Relaxed surfaces of LaMg8Al4 (I4/mmm)

Miller indices refer to the conventional cell with roughly a = 9.8 Å, c = 5.8 Å. A slab's termination, or an adsorbate's site, needn't be the most stable one. Unless it was free, the lattice is the bulk crystal's, which may come from another functional.

A (100) slab (12 Al, 3 La and 24 Mg atoms), relaxed in r2SCAN with the first 13 atoms held:
39
Lattice="5.7102 0 0 0 9.9145 0 0 0 29.0539" pbc="T T F"
Mg 2.855 4.957 12.777
Al 2.855 0 13.378
Mg 1.428 2.479 13.798
Mg 4.283 2.479 13.798
Mg 1.428 7.436 13.798
Mg 4.283 7.436 13.798
Al 0 4.957 14.218
Mg 0 0 14.819
Mg 2.855 1.458 16.277
Al 0 2.899 16.277
La 2.855 4.957 16.277
Al 0 7.016 16.277
Mg 2.855 8.457 16.277
Mg 0 0 7.995
Mg 1.418 2.478 8.741
Mg 4.292 2.478 8.741
Mg 1.418 7.437 8.741
Mg 4.292 7.437 8.741
Al 0 4.957 8.859
Al 2.855 0 9.355
Mg 2.855 4.957 9.749
Al 2.855 2.072 11.287
Mg 0 3.476 11.334
Mg 0 6.439 11.334
Al 2.855 7.842 11.287
La 0 0 11.42
Mg 0 0 17.696
Al 0 4.957 18.272
Mg 1.431 2.525 18.779
Mg 4.279 2.525 18.779
Mg 1.431 7.389 18.779
Mg 4.279 7.389 18.779
Al 2.855 0 19.106
Mg 2.855 4.957 20.187
La 0 0 21.021
Al 2.855 1.967 21.213
Al 2.855 7.948 21.213
Mg 0 3.461 21.31
Mg 0 6.453 21.31

A (100) slab (24 Al, 6 La and 48 Mg atoms), relaxed in r2SCAN with the first 30 atoms held:
78
Lattice="9.9145 0 0 0 11.4204 0 0 0 30.5117" pbc="T T F"
Mg 4.957 2.855 12.777
Mg 4.957 8.565 12.777
Al 0 2.855 13.378
Al 0 8.565 13.378
Mg 2.479 1.428 13.798
Mg 7.436 1.428 13.798
Mg 2.479 4.283 13.798
Mg 7.436 4.283 13.798
Mg 2.479 7.138 13.798
Mg 7.436 7.138 13.798
Mg 2.479 9.993 13.798
Mg 7.436 9.993 13.798
Al 4.957 0 14.218
Al 4.957 5.71 14.218
Mg 0 0 14.819
Mg 0 5.71 14.819
Al 2.899 0 16.277
Al 7.016 0 16.277
Mg 1.458 2.855 16.277
La 4.957 2.855 16.277
Mg 8.457 2.855 16.277
Al 2.899 5.71 16.277
Al 7.016 5.71 16.277
Mg 1.458 8.565 16.277
La 4.957 8.565 16.277
Mg 8.457 8.565 16.277
Mg 0 0 17.734
Mg 0 5.71 17.734
Al 4.957 0 18.335
Al 4.957 5.71 18.335
Mg 0 0 8.054
Mg 2.499 1.425 8.735
Mg 7.415 1.425 8.735
Mg 2.5 9.994 8.733
Mg 7.414 9.994 8.733
Mg 2.323 4.298 8.777
Mg 7.591 4.298 8.777
Al 4.957 5.707 8.756
Mg 2.324 7.124 8.773
Mg 7.59 7.124 8.773
Al 4.957 0.003 8.878
Al 0 2.726 9.444
Al 0 8.693 9.436
Mg 4.957 2.907 9.706
Mg 4.957 8.514 9.709
Al 2.1 2.837 11.306
Al 7.815 2.837 11.306
La 0 5.714 11.337
Mg 3.474 5.712 11.298
Mg 6.44 5.712 11.298
Al 2.1 8.583 11.303
Al 7.814 8.583 11.303
Mg 3.477 11.418 11.339
Mg 6.437 11.418 11.339
La 0 11.413 11.474
Mg 2.532 1.43 18.818
Mg 7.383 1.43 18.818
Mg 2.53 4.282 18.822
Mg 7.385 4.282 18.822
Mg 2.479 7.134 18.77
Mg 7.436 7.134 18.77
Mg 2.48 9.996 18.769
Mg 7.434 9.996 18.769
Al 0 2.854 19.163
Al 0 8.565 19.196
Mg 4.957 8.568 19.701
Mg 4.957 2.853 20.204
La 0 5.73 21.055
La 0 11.401 21.053
Al 1.963 2.848 21.256
Al 7.952 2.848 21.256
Mg 3.466 5.808 21.349
Mg 6.449 5.808 21.349
Al 2.122 8.567 21.261
Al 7.792 8.567 21.261
Mg 3.465 11.326 21.349
Mg 6.449 11.326 21.349
Mg 4.957 8.572 22.542

A (101) slab (12 Al, 3 La and 24 Mg atoms), relaxed in r2SCAN with the first 13 atoms held:
39
Lattice="7.5697 0 0 1.0769 7.4927 0 0 0 29.0379" pbc="T T F"
La 0 0 12.768
Mg 3.785 0 12.768
Mg 5.278 2.645 12.768
Mg 0.538 3.746 12.768
Mg 3.369 4.848 12.768
Al 6.222 5.391 14.215
Mg 2.292 1.986 14.515
Al 5.145 0.623 15.242
Mg 7.031 2.813 15.242
Al 1.348 5.004 15.242
Mg 3.785 6.56 15.242
Mg 4.201 3.64 15.97
Al 0.271 0.235 16.27
Mg 5.963 1.754 7.594
Mg 2.584 5.653 7.594
Mg 7.32 4.369 7.982
Mg 5.366 6.624 7.982
La 2 1.733 8.193
Al 8.297 7.19 9.236
Mg 4.447 3.853 9.442
Mg 4.801 0.974 10.239
Mg 1.647 4.614 10.239
Al 7.228 2.478 10.328
Al 3.481 6.802 10.328
Mg 6.345 5.499 10.982
Al 2.419 2.096 11.399
La 6.541 5.668 17.547
Mg 3.168 0.796 17.642
Mg 1.239 3.022 17.642
Mg 5.906 1.993 17.802
Mg 2.813 5.563 17.802
Mg 0.305 0.264 19.274
Al 4.508 3.907 19.712
Al 7.158 3.104 20.153
Al 4.091 6.644 20.153
Mg 2.392 2.073 20.447
Mg 5.186 0.951 20.536
Mg 1.679 4.998 20.536
Al 6.439 5.579 20.887

A (110) slab (16 Al, 4 La and 32 Mg atoms), relaxed in r2SCAN with the first 22 atoms held:
52
Lattice="5.7102 0 0 0 14.0212 0 0 0 29.6612" pbc="T T F"
La 0 0 12.356
Mg 1.428 3.505 12.356
Mg 4.283 3.505 12.356
La 2.855 7.011 12.356
Mg 1.428 10.516 12.356
Mg 4.283 10.516 12.356
Al 2.855 1.456 13.812
Al 0 5.555 13.812
Al 0 8.466 13.812
Al 2.855 12.566 13.812
Mg 0 2.474 14.831
Mg 2.855 4.536 14.831
Mg 2.855 9.485 14.831
Mg 0 11.547 14.831
Mg 1.428 0 15.861
Mg 4.283 0 15.861
Mg 1.428 7.011 15.861
Mg 4.283 7.011 15.861
Mg 2.855 2.474 16.892
Mg 0 4.536 16.892
Mg 0 9.485 16.892
Mg 2.855 11.547 16.892
Mg 2.855 2.373 8.111
Mg 0 4.638 8.111
Mg 1.429 7.231 8.824
Mg 4.281 7.231 8.824
Mg 1.426 13.8 8.824
Mg 4.284 13.8 8.824
Mg 2.855 9.722 9.826
Mg 0 11.31 9.826
Mg 0 2.347 9.856
Mg 2.855 4.663 9.856
Al 2.855 1.312 10.96
Al 0 5.699 10.96
Al 0 8.487 10.979
Al 2.855 12.545 10.979
Al 0 1.614 17.766
Al 2.855 5.396 17.766
Al 2.855 8.34 17.996
Al 0 12.691 17.996
La 0 7.039 19.249
La 2.855 13.993 19.249
Mg 1.428 10.516 19.316
Mg 4.283 10.516 19.316
Mg 1.428 3.505 19.653
Mg 4.283 3.505 19.653
Al 0 1.097 20.385
Al 2.855 5.914 20.385
Al 2.855 8.521 20.892
Al 0 12.511 20.892
Mg 0 9.617 21.775
Mg 2.855 11.415 21.775

A (310) slab (16 Al, 4 La and 32 Mg atoms), relaxed in r2SCAN with the first 20 atoms held:
52
Lattice="5.7102 0 0 2.8551 15.6762 0 0 0 28.1053" pbc="T T F"
Mg 2.855 2.951 11.802
Al 5.71 4.317 12.257
Mg 5.71 1.107 12.724
La 2.855 6.27 12.908
Mg 4.283 14.109 12.908
Mg 7.138 14.109 12.908
Mg 5.71 11.434 13.093
Al 5.71 8.223 13.559
Mg 2.855 9.59 14.015
Al 2.855 0.651 14.09
Mg 1.428 3.135 14.476
Mg 4.283 3.135 14.476
Al 5.71 5.619 14.861
Mg 2.855 12.356 14.937
Al 5.71 13.723 15.392
Mg 5.71 10.512 15.859
La 0 0 16.043
Mg 1.428 7.838 16.043
Mg 4.283 7.838 16.043
Mg 2.855 5.164 16.228
Mg 4.291 15.452 8.115
Mg 7.13 15.452 8.115
Al 2.855 13.06 8.298
Mg 5.71 9.086 8.769
Al 2.855 2.241 8.94
Al 2.855 10.506 9.087
Mg 2.855 7.48 9.489
Mg 1.442 4.731 9.643
Mg 4.268 4.731 9.643
Mg 5.71 2 9.735
La 5.71 12.515 9.896
Al 2.855 14.601 10.52
Mg 2.855 0.136 10.89
Al 5.71 6.899 10.958
Mg 4.278 9.391 11.359
Mg 7.142 9.391 11.359
Al 2.855 11.889 11.714
Al 2.855 1.884 16.718
Mg 5.71 3.323 17.194
Al 2.855 10.042 17.277
Mg 4.278 12.544 17.585
Mg 7.142 12.544 17.585
Al 5.71 15.012 17.931
Mg 5.71 6.108 18.206
Al 2.855 7.295 18.534
Mg 2.855 4.215 18.985
La 5.71 9.487 19.046
Mg 1.421 1.467 19.264
Mg 4.289 1.467 19.264
Mg 2.855 14.435 19.445
Al 2.855 11.418 19.832
Mg 5.71 12.783 20.173

A (321) slab (20 Al, 5 La and 40 Mg atoms), relaxed in r2SCAN with the first 19 atoms held:
65
Lattice="7.5697 0 0 2.1853 14.9649 0 0 0 28.0274" pbc="T T F"
Al 6.764 7.76 11.841
Mg 2.292 1.984 12.265
Mg 5.954 5.146 12.775
Mg 7.047 12.629 12.775
Mg 2.047 8.309 13.285
Al 5.145 2.533 13.709
Al 1.914 11.462 13.804
Mg 3.124 5.007 13.868
La 0 0 14.014
Mg 3.785 0 14.014
Mg 4.877 7.482 14.014
Al 7.841 3.503 14.224
Mg 6.631 9.958 14.16
Al 4.61 12.432 14.318
Mg 7.708 6.656 14.742
Mg 2.708 2.336 15.252
Mg 3.801 9.819 15.252
Mg 7.463 12.981 15.763
Al 2.991 7.205 16.187
Mg 3.963 3.195 7.788
Mg 8.441 14.088 8.471
Mg 2.869 5.673 8.799
Mg 1.717 10.747 8.845
Al 6.214 2.078 8.942
Mg 3.761 12.874 8.932
Mg 3.374 0.521 9.124
Al 4.225 8.184 9.067
La 6.453 5.601 9.232
Al 1.465 3.122 9.392
Al 6.645 9.154 9.409
Mg 6.565 12.229 9.774
Mg 1.583 7.958 10.071
Mg 0.605 0.443 10.242
Mg 4.206 3.628 10.809
Al 1.914 12.819 11.249
Mg 5.291 0.343 11.372
Al 3.988 6.7 11.376
Mg 7.068 2.808 11.539
Mg 1.279 5.3 11.592
La 4.258 10.317 11.615
Mg 8.124 10.273 11.554
Al 4.617 13.751 11.656
Al 5.178 1.192 16.327
La 5.51 4.658 16.438
Mg 8.479 9.627 16.389
Mg 1.614 4.686 16.502
Mg 2.712 12.145 16.451
Al 5.779 8.307 16.644
Mg 4.526 14.586 16.643
Al 7.853 2.098 16.788
Mg 5.544 11.37 17.273
Mg 9.204 14.463 17.77
Mg 8.062 6.934 18.084
Mg 3.333 2.629 18.243
Al 3.07 5.868 18.643
Al 8.397 11.83 18.551
La 3.156 9.43 18.779
Mg 6.428 14.084 18.889
Al 5.372 7.174 19.048
Al 3.645 12.772 19.065
Mg 6.085 1.831 19.171
Mg 6.947 9.495 19.225
Mg 0.744 3.895 19.257
Mg 1.473 0.701 19.557
Mg 5.357 4.546 19.857

A (111) slab (20 Al, 5 La and 40 Mg atoms), relaxed in r2SCAN with the first 22 atoms held:
65
Lattice="11.4413 0 0 -2.8499 11.0807 0 0 0 26.0575" pbc="T T F"
Mg 0.01 4.427 11.141
Mg 5.731 4.427 11.141
Mg -1.415 9.968 11.141
Mg 4.306 9.968 11.141
Al -0.338 7.291 11.328
Al 1.446 9.592 11.328
Mg 2.871 3.514 11.596
Mg 5.903 7.425 11.596
La 8.591 2.21 12.247
Mg 2.871 0.905 12.898
Mg 8.43 8.075 12.898
Al 1.446 5.908 13.167
Al 3.23 8.209 13.167
Mg -1.415 5.532 13.354
Mg 4.306 5.532 13.354
Mg -2.839 11.073 13.354
Mg 2.881 11.073 13.354
Al 5.383 2.856 13.542
Al 7.166 5.156 13.542
Mg 0.183 2.99 13.81
Mg 5.742 10.159 13.81
La 0.021 8.855 14.461
La 11.257 0.143 8.241
Mg -0.602 5.878 8.634
Mg 2.749 10.2 8.634
Mg 7.141 3.335 8.689
Mg 1.404 3.414 8.677
Mg 0.026 8.851 8.724
Mg 5.635 8.871 8.677
Al 4.25 3.769 8.875
Al 6 6.026 8.875
Al 8.256 0.669 9.168
Al 10 2.918 9.168
Mg 2.968 0.898 9.372
Mg 8.461 7.983 9.372
La 2.806 6.696 10.114
Mg 5.559 1.513 10.675
Mg 8.51 5.32 10.675
Al 0.469 1.641 10.982
Al 7.119 10.218 10.982
Mg 2.734 3.618 15.14
Mg 5.769 7.532 15.14
Al 7.195 1.457 15.415
Al 8.973 3.75 15.415
Mg 4.321 1.12 15.594
Mg 8.583 6.617 15.594
Mg 2.858 6.655 15.553
Mg 10.038 1.088 15.675
Al 1.483 0.747 15.849
Al 8.237 9.458 15.849
Mg 0.104 5.719 16.01
Mg 3.079 9.555 16.01
La 5.785 4.386 16.571
Mg 0.149 3.045 17.353
Mg 5.68 10.178 17.353
Al -1.361 8.157 17.5
Al 0.352 10.367 17.5
Al 2.542 5.018 17.808
Al 4.365 7.369 17.808
Mg 3.034 2.204 18.023
Mg 8.456 2.315 17.988
Mg 7.213 7.594 18.023
Mg 1.455 7.743 18.013
Mg 5.857 0.789 18.1
Mg 9.286 5.212 18.1

A (211) slab (12 Al, 3 La and 24 Mg atoms), relaxed in r2SCAN with the first 16 atoms held:
39
Lattice="7.5697 0 0 -3.2306 10.5866 0 0 0 25.9401" pbc="T T F"
Al 0.271 3.357 11.11
Mg 3.124 4.902 11.116
Mg 2.047 8.249 11.322
Mg 2.708 1.981 11.837
Mg 4.877 7.275 11.837
Mg 0.138 6.301 12.352
Al 5.145 0.606 12.564
Mg -0.939 9.647 12.558
Al 0.271 1.429 13.291
Mg 1.631 3.963 13.588
La 5.416 3.963 13.588
Mg 3.801 9.256 13.588
Al 2.991 6.497 13.885
Al -1.882 7.319 14.612
Mg 0.97 8.865 14.618
Mg 3.124 1.625 14.824
Mg 4.02 4.65 8.052
Mg -0.751 2.919 8.254
Mg 1.828 8.51 8.275
Mg 2.125 2.551 8.918
Mg 1.158 5.612 8.951
Al 4.152 7.296 9.151
Al -0.667 8.029 9.837
Mg 3.815 0.067 9.861
Mg -1.562 5.26 10.046
La 4.329 10.57 10.208
Al 5.164 2.528 10.506
Mg 5.969 0.721 15.281
Mg 0.577 5.93 15.572
Mg -1.987 10.153 15.731
Al 3.016 4.526 16.07
Mg 0.275 2.945 16.177
Al 5.521 5.511 16.715
La 3.272 7.908 16.885
Mg 4.929 2.68 17.296
Mg -0.613 8.006 17.358
Al 1.106 10.366 17.365
Al 6.984 0.514 17.871
Mg 2.135 1.366 18.043

A (210) slab (20 Al, 5 La and 40 Mg atoms), relaxed in r2SCAN with the first 20 atoms held:
65
Lattice="5.7102 0 0 0 22.1695 0 0 0 26.3491" pbc="T T F"
Mg 2.855 3.782 11.341
Al 2.855 7.026 11.333
Mg 2.855 18.649 11.602
Al 0 14.598 11.878
La 0 8.868 12.254
Al 0 3.138 12.63
Mg 2.855 21.256 12.906
Al 2.855 10.709 13.175
Mg 2.855 13.954 13.167
Mg 1.428 5.542 13.362
Mg 4.283 5.542 13.362
Mg 1.428 16.627 13.362
Mg 4.283 16.627 13.362
Al 0 0.376 13.55
Mg 0 19.301 13.558
Mg 0 11.998 13.819
Al 2.855 7.947 14.095
La 2.855 2.217 14.471
Al 2.855 18.656 14.846
Mg 0 14.606 15.123
La 0 22.146 8.104
Mg 2.855 12.239 8.58
Al 2.855 1.872 8.731
Mg 2.855 5.098 8.738
Al 0 16.254 8.666
Mg 1.424 7.845 8.831
Mg 4.286 7.845 8.831
Mg 1.417 18.734 8.762
Mg 4.293 18.734 8.762
Mg 0 10.55 9.055
Al 0 13.623 9.097
Mg 0 3.121 9.304
Al 2.855 21.168 9.678
La 2.855 15.537 10.124
Al 2.855 9.775 10.478
Mg 0 5.745 10.646
Mg 0 20.532 10.916
Mg 1.421 1.098 11.128
Mg 4.289 1.098 11.128
Al 0 17.488 11.073
Mg 1.422 12.182 11.173
Mg 4.288 12.182 11.173
Al 0 3.968 15.406
Mg 0 7.272 15.394
Mg 1.435 21.061 15.556
Mg 4.276 21.061 15.556
Mg 1.417 9.958 15.671
Mg 4.293 9.958 15.671
Al 2.855 15.773 15.656
Mg 2.855 12.672 15.972
Mg 2.855 5.379 16.091
Al 0 1.279 16.244
La 0 17.759 16.588
Al 0 12.228 16.859
Mg 2.855 8.012 17.613
Al 2.855 19.636 17.644
Mg 2.855 0.513 17.688
Mg 1.436 3.208 17.88
Mg 4.274 3.208 17.88
Al 0 8.796 17.915
Mg 1.417 14.601 17.93
Mg 4.293 14.601 17.93
Mg 0 5.928 18.022
Al 2.855 17.004 18.06
Mg 0 21.001 18.153

A (301) slab (16 Al, 4 La and 32 Mg atoms), relaxed in r2SCAN with the first 22 atoms held:
52
Lattice="9.9145 0 0 4.9572 9.8964 0 0 0 27.0813" pbc="T T F"
Al 4.957 8.457 11.759
Mg 9.914 1.753 11.942
Mg 2.479 0.006 12.11
Mg 7.436 0.006 12.11
La 4.957 4.954 12.11
Mg 8.457 4.954 12.11
Mg 11.372 4.954 12.11
Mg 9.914 8.156 12.279
Al 4.957 1.452 12.462
Mg 2.479 2.477 13.541
Mg 7.436 2.477 13.541
Al 7.016 7.425 13.541
Al 12.813 7.425 13.541
Al 9.914 3.502 14.619
Mg 9.914 6.695 14.802
La 0 0 14.971
Mg 3.499 0 14.971
Mg 6.415 0 14.971
Mg 2.479 4.948 14.971
Mg 7.436 4.948 14.971
Mg 4.957 3.201 15.139
Al 4.957 6.394 15.322
Mg 7.089 2.281 7.744
Al 4.915 3.345 9.079
Mg 2.518 4.925 9.128
Mg 7.322 4.973 9.074
Mg 4.946 7.066 9.06
Mg 8.41 0.16 9.253
Mg 9.801 3.226 9.316
Mg 1.385 0.247 9.363
La 4.959 0.089 9.488
Al 9.918 6.178 9.849
Mg 7.472 7.48 10.534
Al 2.822 2.485 10.622
Mg 12.344 7.457 10.57
Al 7.013 2.509 10.701
Mg 12.443 7.492 16.342
Al 2.141 2.441 16.406
Mg 7.383 7.492 16.352
Al 7.72 2.482 16.517
Al 9.922 8.455 17.539
La 9.943 4.972 17.663
Mg 4.867 1.688 17.778
Mg 3.507 4.91 17.823
Mg 6.478 4.817 17.889
Al 9.908 1.68 17.967
Mg 7.542 0.005 18.088
Mg 4.958 7.809 18.233
Mg 7.298 9.84 18.164
Al 7.897 7.15 19.025
Al 11.956 7.206 19.033
Mg 2.183 2.725 19.328

A (411) slab (20 Al, 5 La and 40 Mg atoms), relaxed in r2SCAN with the first 22 atoms held:
65
Lattice="11.0686 0 0 0.0216 11.4413 0 0 0 26.0728" pbc="T T F"
Mg 5.534 4.296 11.144
Mg 5.545 10.016 11.144
Mg 2.873 8.586 11.34
Al 5.728 7.156 11.52
Mg 10.426 8.754 11.47
Al 10.147 2.514 11.604
Mg 3.314 0.004 12.252
Mg 3.325 5.725 12.252
La 8.859 5.725 12.252
Al 7.572 8.936 12.9
Mg 7.292 2.695 13.034
Al 0.922 4.294 12.985
Mg 3.777 2.864 13.165
Mg 1.105 1.433 13.36
Mg 1.115 7.154 13.36
Mg 9.501 0.003 13.556
Mg 5.986 0.171 13.686
Al 1.309 10.014 13.736
Al 5.728 5.372 13.821
Mg 9.964 2.862 14.468
La 4.44 8.583 14.468
Mg 9.975 8.583 14.468
Mg 1.124 5.29 7.801
Mg 1.297 11.338 7.814
La 6.404 0.2 8.13
Al 5.226 3.201 8.578
Mg 1.532 8.363 8.644
Mg 10.082 1.517 8.741
Mg 9.898 7.01 8.749
Mg 4.842 8.454 8.69
Al 9.975 10.054 8.768
Mg 6.934 5.819 9.001
Mg 3.707 5.759 9.162
Al 3.503 10.933 9.406
Al 10.259 4.274 9.528
Mg 7.77 2.94 9.829
Mg 7.727 8.616 9.846
La 2.255 2.754 10.107
Al 0.954 6.034 10.666
Mg 0.659 11.28 10.82
Mg 8.25 0.057 10.905
Al 5.405 1.455 10.877
Al 7.548 7.096 15.146
Al 3.209 0.483 15.171
Mg 2.875 5.587 15.269
Mg 10.439 5.711 15.395
Mg 7.686 9.956 15.498
Mg 7.714 4.233 15.584
Mg 1.501 3.082 15.945
Al 7.953 1.367 16.002
Mg 5.057 2.793 16.01
Al 1.276 8.289 16.068
La 11.031 0.041 16.517
Mg 5.552 5.745 16.821
Mg 5.54 11.315 17.038
Al 2.911 10.174 17.249
Al 9.894 3.23 17.285
Mg 9.745 8.395 17.512
Mg 6.499 8.418 17.759
Al 3.26 4.353 17.875
Mg 3.354 7.343 17.857
Mg 3.038 1.464 18.019
Mg 0.692 5.598 18.021
Mg 8.536 5.724 17.991
Al 8.226 10.88 18.029

A (112) slab (32 Al, 8 La and 64 Mg atoms), relaxed in r2SCAN:
104
Lattice="7.5697 0 0 0 28.0424 0 0 0 26.2169" pbc="T T F"
Mg 5.811 0.291 7.71
Mg 6.141 7.07 8.164
La 1.968 0.251 8.284
Al 3.529 19.056 8.507
Al 3.537 22.87 8.465
Mg 1.453 24.672 8.648
Mg 1.418 17.293 8.744
Al 3.619 5.685 8.762
Al 3.629 8.451 8.782
Mg 4.259 25.748 8.761
Mg 4.258 16.303 8.94
Mg 4.228 2.717 8.953
Mg 1.444 3.87 9.041
Mg 1.395 10.177 9.132
Mg 4.195 11.279 9.112
Mg 6.172 23.616 9.44
Mg 6.202 18.356 9.502
Al 7.155 26.621 9.663
Al 7.174 1.743 9.872
Mg 6.192 4.633 9.948
Al 7.13 15.309 9.88
Mg 6.212 9.453 10.022
Mg 4.932 20.977 9.979
Al 7.182 12.382 10.071
La 1.189 20.982 10.182
Mg 4.79 0.14 10.429
Mg 4.818 13.84 10.398
Al 2.288 15.28 10.849
La 1.059 7.025 10.898
Mg 4.879 7.037 10.876
Al 2.385 26.619 10.941
Al 2.304 12.438 11.031
Al 2.388 1.651 11.118
Mg 3.334 23.551 11.232
Mg 3.345 18.446 11.286
Mg 0.516 24.529 11.467
Mg 3.321 4.578 11.645
Mg 0.538 17.43 11.564
Mg 3.309 9.461 11.724
Mg 0.514 3.612 11.927
Mg 0.528 10.456 12.018
Mg 5.264 25.595 11.997
Mg 5.281 16.404 12.114
Al 6.265 19.569 12.245
Al 6.246 22.471 12.237
Mg 5.26 2.51 12.313
Mg 5.274 11.517 12.421
Mg 3.825 21.014 12.729
Al 6.19 5.555 12.933
Al 6.203 8.434 12.952
La 0.004 28.029 12.974
Mg 3.731 14.005 13.086
Mg 3.839 28.027 13.131
La 7.566 14.008 13.243
Al 1.379 19.577 13.284
Al 1.367 22.455 13.265
Mg 3.745 6.993 13.488
Mg 2.296 25.538 13.796
Mg 2.31 16.532 13.904
Al 1.305 5.548 13.972
Al 1.323 8.45 13.98
Mg 2.289 2.383 14.103
Mg 2.305 11.574 14.22
Mg 7.041 24.477 14.198
Mg 7.056 17.633 14.29
Mg 4.26 23.482 14.493
Mg 4.249 18.6 14.572
Mg 7.031 3.409 14.653
Mg 7.054 10.508 14.75
Mg 4.225 4.425 14.931
Mg 4.235 9.53 14.985
Al 5.182 15.672 15.098
Al 5.265 26.459 15.186
Al 5.185 12.598 15.276
La 6.51 21.046 15.319
Mg 2.691 21.058 15.341
Al 5.282 1.259 15.367
Mg 2.78 14.161 15.788
Mg 2.752 27.861 15.819
La 6.381 6.961 16.035
Al 0.387 26.403 16.146
Mg 2.638 6.956 16.238
Mg 1.358 23.474 16.195
Al 0.439 1.288 16.337
Al 0.396 15.764 16.345
Mg 1.378 18.654 16.269
Al 0.414 12.6 16.554
Mg 1.368 4.334 16.715
Mg 1.398 9.594 16.777
Mg 6.175 24.198 17.085
Mg 3.375 25.3 17.105
Mg 6.126 17.891 17.176
Mg 3.312 2.282 17.276
Mg 3.342 16.738 17.263
Al 3.941 22.472 17.435
Mg 6.152 3.271 17.473
Mg 3.31 11.727 17.456
Al 3.95 19.706 17.455
Mg 6.117 10.651 17.569
Al 4.04 5.035 17.71
Al 4.032 8.849 17.752
La 5.602 14.272 17.933
Mg 1.429 21.091 18.053
Mg 1.758 14.312 18.507

A (111) slab (40 Al, 10 La and 80 Mg atoms), relaxed in r2SCAN:
130
Lattice="11.4413 0 0 5.6998 22.1614 0 0 0 26.7085" pbc="T T F"
La 0.2 0.158 8.254
Mg 12.067 5.889 8.611
Mg 8.668 10.286 8.619
Mg 14.938 16.92 8.613
Mg 11.561 21.263 8.604
Mg 4.265 3.345 8.674
Mg 10.009 3.43 8.669
Mg 11.277 8.775 8.719
Mg 5.865 8.861 8.704
Mg 7.141 14.374 8.702
Mg 12.897 14.543 8.685
Mg 8.665 19.926 8.65
Mg 14.273 19.907 8.689
Al 7.145 3.788 8.89
Al 5.375 6.054 8.909
Al 10.048 14.771 8.921
Al 8.288 17.059 8.906
Al 3.192 0.665 9.17
Al 1.424 2.932 9.182
Al 6.029 11.777 9.248
Al 4.331 13.976 9.238
Mg 8.465 0.905 9.36
Mg 2.978 8.009 9.359
Mg 11.341 11.983 9.365
Mg 5.852 19.048 9.367
La 8.616 6.698 10.121
La 11.496 17.765 10.095
Mg 5.844 1.508 10.636
Mg 2.899 5.318 10.68
Mg 8.739 12.576 10.737
Mg 5.782 16.384 10.698
Al 4.317 10.303 10.863
Al 13.908 12.691 10.857
Al 10.955 1.667 10.995
Mg 12.87 9.986 11.021
Al 7.193 21.279 10.989
Mg 11.374 4.487 11.111
Mg 7.15 9.944 11.137
Mg 14.271 15.507 11.121
Mg 10.015 20.992 11.093
Mg 15.733 21.063 11.061
Mg 5.654 4.411 11.171
Mg 8.521 15.452 11.192
Al 11.809 7.336 11.302
Al 10.025 9.617 11.297
Al 14.661 18.373 11.288
Al 12.878 20.683 11.297
Mg 8.561 3.556 11.572
Mg 5.577 7.442 11.582
Mg 11.45 14.628 11.572
Mg 8.432 18.492 11.566
La 2.772 2.151 12.264
La 5.663 13.265 12.357
Mg 8.569 0.931 12.877
Mg 3.033 8.082 12.893
Mg 11.428 12.009 12.899
Mg 5.89 19.142 12.88
Al 12.859 16.988 13.133
Al 11.072 19.307 13.138
Al 10.014 5.922 13.169
Al 8.225 8.217 13.165
Mg 5.704 0.006 13.323
Mg 2.861 11.095 13.306
Mg 7.135 5.532 13.354
Mg 12.856 5.532 13.354
Mg 8.567 11.058 13.385
Mg 9.985 16.613 13.354
Mg 15.706 16.613 13.354
Mg 17.11 22.131 13.403
Al 6.045 2.847 13.544
Al 4.257 5.142 13.54
Al 8.898 13.919 13.571
Al 7.111 16.237 13.575
Mg 11.238 2.982 13.816
Mg 5.701 10.133 13.831
Mg 14.08 14.084 13.829
Mg 8.542 21.217 13.809
La 11.498 8.913 14.445
La 14.307 19.961 14.352
Mg 8.693 3.622 15.127
Mg 5.709 7.508 15.137
Mg 11.538 14.734 15.142
Mg 8.52 18.598 15.136
Al 4.246 1.448 15.411
Al 2.462 3.728 15.407
Al 7.092 12.543 15.412
Al 5.309 14.853 15.421
Mg 8.616 6.653 15.538
Mg 11.449 17.774 15.516
Mg 7.121 1.12 15.572
Mg 2.896 6.577 15.598
Mg 4.237 12.163 15.648
Mg 9.955 12.234 15.615
Mg 5.7 17.719 15.588
Mg 1.401 1.079 15.687
Al 3.315 9.398 15.713
Al 12.778 11.947 15.719
Al 9.954 0.761 15.846
Al 6.062 20.535 15.852
Mg 11.372 5.747 16.028
Mg 14.188 16.842 16.011
Mg 11.231 20.65 15.971
Mg 8.426 9.557 16.072
La 5.654 4.367 16.588
La 8.474 15.461 16.614
Mg 11.292 3.055 17.35
Mg 5.806 10.16 17.348
Mg 14.119 14.178 17.341
Mg 8.629 21.243 17.344
Al 12.846 8.132 17.526
Al 11.079 10.4 17.539
Al 15.639 19.25 17.471
Al 13.941 21.449 17.461
Al 8.895 5.01 17.799
Al 7.126 7.276 17.819
Al 11.682 16.167 17.803
Al 9.922 18.455 17.788
Mg 8.405 2.203 18.005
Mg 2.993 2.29 17.99
Mg 4.261 7.635 18.04
Mg 10.005 7.719 18.034
Mg 5.697 13.319 18.02
Mg 7.074 18.683 18.023
Mg 12.829 18.852 18.007
Mg 5.602 0.778 18.089
Mg 2.203 5.176 18.098
Mg 8.409 11.963 18.104
Mg 11.305 13.3 18.058
Mg 5.033 16.306 18.095
La 14.07 10.906 18.454
